Relaxed structures: In0.0625Ga0.9375Sb/In0.25Ga0.75As0.3125Sb0.6875 on GaSb(001)

Each layer is strained to the substrate's lattice, and an alloy is one quasirandom cell.

A superlattice of the two layers (As6Ga39In9Sb42), relaxed in r2SCAN:
96
Lattice="8.6394 0 0 0 8.6394 0 0 0 36.5976" pbc="T T T"
In 0.013 0.006 0.822
Ga 8.636 4.317 0.805
Ga 4.276 0.027 0.88
Ga 4.311 4.303 0.898
Sb 6.394 0.014 2.431
Sb 2.132 4.315 2.386
Sb 6.495 4.312 2.373
Sb 2.217 0.009 2.49
Ga 6.467 2.177 3.931
Ga 2.161 6.456 3.939
Ga 6.464 6.47 3.91
Ga 2.153 2.188 3.953
Sb 4.32 6.466 5.45
Sb 8.626 6.481 5.438
Sb 4.317 2.177 5.457
Sb 8.626 2.162 5.455
Ga 4.319 0 6.963
Ga 4.32 4.322 6.965
Ga 8.631 4.325 6.969
Ga 8.634 8.637 6.968
Sb 2.156 0 8.486
Sb 6.477 0 8.493
Sb 2.17 4.323 8.469
Sb 6.462 4.322 8.476
Ga 2.173 2.173 9.994
Ga 6.463 2.175 9.999
Ga 2.173 6.47 9.996
Ga 6.461 6.467 10
Sb -0.001 2.245 11.479
Sb 4.317 2.15 11.539
Sb -0.001 6.396 11.478
Sb 4.317 6.491 11.539
Ga 4.315 4.321 13.036
Ga 4.324 0 13.084
In 8.631 -0.001 13.094
Ga 0.004 4.321 13.086
Sb 2.188 4.323 14.592
Sb 6.452 4.324 14.573
Sb 2.253 8.638 14.685
Sb 6.385 8.637 14.708
Ga 2.209 2.182 16.146
Ga 6.437 2.205 16.145
Ga 6.44 6.436 16.161
Ga 2.207 6.458 16.155
Sb 0.005 2.232 17.581
Sb 0.009 6.41 17.603
Sb 4.324 2.174 17.727
Sb 4.321 6.466 17.74
In 8.581 0.011 19.242
Ga 0.041 4.31 19.168
Ga 4.371 0.006 19.261
Ga 4.312 4.314 19.251
As 6.386 0.007 20.673
Sb 6.518 4.313 20.667
Sb 2.238 0.021 20.834
Sb 2.153 4.302 20.774
In 6.473 2.055 22.3
Ga 2.159 6.468 22.279
In 6.491 6.584 22.278
Ga 2.181 2.174 22.358
Sb 0.093 2.121 23.947
Sb 0.117 6.516 23.908
Sb 4.216 6.503 23.867
Sb 4.244 2.134 23.967
Ga 0.052 4.333 25.396
Ga 4.291 4.364 25.357
Ga 0.17 8.622 25.505
Ga 4.185 8.588 25.472
Sb 6.463 4.418 26.815
Sb 6.483 8.533 26.827
Sb 2.202 4.323 26.939
As 2.194 8.613 26.963
Ga 2.269 2.049 28.338
In 6.365 2.159 28.402
Ga 6.463 6.473 28.448
Ga 2.184 6.563 28.396
As 0.023 6.441 29.716
Sb 0.114 2.212 29.817
As 4.299 6.516 29.78
As 4.196 2.11 29.876
Ga 4.242 4.343 31.074
Ga 0.089 4.456 31.176
Ga 4.318 8.603 31.229
In 8.588 8.523 31.331
Sb 6.449 4.341 32.491
As 6.328 8.617 32.658
Sb 2.209 4.374 32.763
Sb 2.258 8.603 32.901
In 6.422 2.119 34.168
In 6.388 6.516 34.217
Ga 2.199 2.206 34.299
Ga 2.236 6.445 34.392
Sb 0.047 2.24 35.789
Sb 0.04 6.402 35.808
Sb 4.256 2.177 35.936
Sb 4.271 6.474 36.019
